Relaxed structures: Y0.5Bi0.5ScO3/Sr0.5Pb0.5Hf0.5Ti0.5O3 on SrTiO3(001)

Each layer is strained to the substrate's lattice, and an alloy is one ordered cell. In a superlattice, the layers' middles were held while the interfaces relaxed.

Bulk Sr0.5Pb0.5Hf0.5Ti0.5O3, strained in its (001) plane, started from a⁻a⁻c⁺ tilts (Sr0.5Pb0.5Hf0.5Ti0.5O3), relaxed in r2SCAN:
{"group": "P-1", "cell": {"a": 5.524, "b": 5.524, "c": 8.229, "alpha": 90.01, "beta": 90.01, "gamma": 90.0}, "sites": [["Hf", "1a", 0, 0, 0], ["Hf", "1h", 0.5, 0.5, 0.5], ["O", "2i", 0.0224, 0.0172, 0.2549], ["O", "2i", 0.1973, 0.7124, 0.4997], ["O", "2i", 0.2124, 0.6974, 0.0002], ["O", "2i", 0.2815, 0.203, 0.5195], ["O", "2i", 0.2969, 0.2185, 0.9805], ["O", "2i", 0.4835, 0.4771, 0.2451], ["Pb", "2i", 0.4898, 0.0101, 0.25], ["Sr", "2i", 0.0082, 0.492, 0.75], ["Ti", "1b", 0, 0, 0.5], ["Ti", "1e", 0.5, 0.5, 0]]}

A superlattice of the two layers (6 Bi, 6 Hf, 72 O, 6 Pb, 13 Sc, 5 Sr, 5 Ti and 7 Y atoms), relaxed in r2SCAN:
120
Lattice="5.524 0 0 0 5.524 0 -0.0011 -0.0001 49.025" pbc="T T T"
O 4.592 3.721 0.134
O 3.706 0.967 0.168
Pb 0.042 2.824 2.121
O 2.534 2.845 2.06
O 0.173 5.461 2.083
Sr 2.748 5.512 2.142
Ti 0.016 -0.001 4.133
O 4.369 1.513 4.058
Hf 2.752 2.759 4.128
O 3.942 4.408 4.09
O 1.591 1.067 4.188
O 1.09 3.939 4.235
O 5.478 0.016 6.142
Pb 5.502 2.746 6.198
O 2.791 2.757 6.234
Sr 2.772 5.509 6.181
Hf 0 0 8.231
O 3.828 1.148 8.231
O 1.175 1.672 8.231
Ti 2.762 2.762 8.231
O 4.348 3.852 8.23
O 1.696 4.376 8.23
O 2.761 2.762 10.246
Sr 2.762 0 10.288
Pb -0.001 2.762 10.288
O -0.001 5.523 10.33
Ti -0.001 0 12.346
O 1.613 1.066 12.345
O 4.433 1.587 12.346
Hf 2.761 2.762 12.346
O 1.089 3.937 12.346
O 3.909 4.458 12.346
O 0 0 14.362
Sr 2.761 0 14.403
Pb 0 2.761 14.404
O 2.761 2.761 14.445
O 1.694 4.382 16.428
Hf 5.519 0.007 16.471
O 3.831 1.162 16.498
O 1.178 1.667 16.452
Ti 2.749 2.777 16.451
O 4.336 3.86 16.459
Sr 2.756 0.027 18.537
Pb 0.017 2.823 18.487
O 2.66 2.802 18.481
O 0.036 5.415 18.567
O 4.389 1.563 20.334
Ti 5.49 0.02 20.626
Hf 2.743 2.774 20.569
O 1.608 1.012 20.75
O 1.04 3.927 20.653
O 3.775 4.506 20.682
O 5.171 0.124 22.556
Y 2.911 0.164 22.609
O 2.981 2.428 22.604
Pb 5.508 2.784 22.715
O 1.83 4.536 24.115
O 0.963 1.787 24.527
Sc 2.731 2.734 24.693
Sc 0.116 5.484 24.699
O 3.777 0.979 24.97
O 4.441 3.854 25.13
Bi 0 2.503 26.638
O 0.713 0.114 26.7
O 2.168 3.062 26.696
Y 2.923 5.238 26.662
O 4.392 3.91 28.132
O 3.796 1.052 28.199
Sc 2.798 2.773 28.733
Sc 5.518 5.516 28.736
O 1.122 1.645 29.263
O 1.701 4.449 29.259
Bi 0.11 2.989 30.743
Y 2.664 0.286 30.755
O 3.39 2.483 30.752
O 4.829 5.37 30.753
O 1.104 1.654 32.235
O 1.729 4.478 32.29
Sc -0.001 0 32.784
Sc 2.761 2.762 32.784
O 3.792 1.046 33.278
O 4.418 3.869 33.333
O 0.689 0.157 34.814
Bi 5.44 2.534 34.814
O 2.138 3.039 34.814
Y 2.854 5.239 34.814
O 4.418 3.869 36.295
O 3.792 1.046 36.35
Sc -0.001 0 36.845
Sc 2.761 2.762 36.845
O 1.729 4.478 37.339
O 1.104 1.654 37.394
Y 2.668 0.285 38.875
O 3.384 2.485 38.875
Bi 0.082 2.99 38.875
O 4.833 5.367 38.875
O 1.111 1.652 40.345
O 1.727 4.474 40.396
Sc 0.005 0.003 40.891
Sc 2.76 2.765 40.896
O 3.805 1.056 41.393
O 4.413 3.882 41.449
O 0.712 0.157 42.908
Bi 5.43 2.539 42.917
O 2.142 3.046 42.914
Y 2.877 5.242 42.928
O 3.838 1.065 44.439
O 4.437 3.877 44.402
Sc 0.05 0.008 44.905
Sc 2.75 2.766 44.927
O 1.763 4.492 45.429
O 1.151 1.627 45.507
O 3.365 2.518 46.933
Y 2.676 0.32 46.977
Bi 0.035 3.012 46.983
O 4.887 5.39 46.957
O 1.111 1.635 48.497
O 1.695 4.484 48.548
Hf 5.447 0.035 48.993
Sc 2.808 2.801 48.979
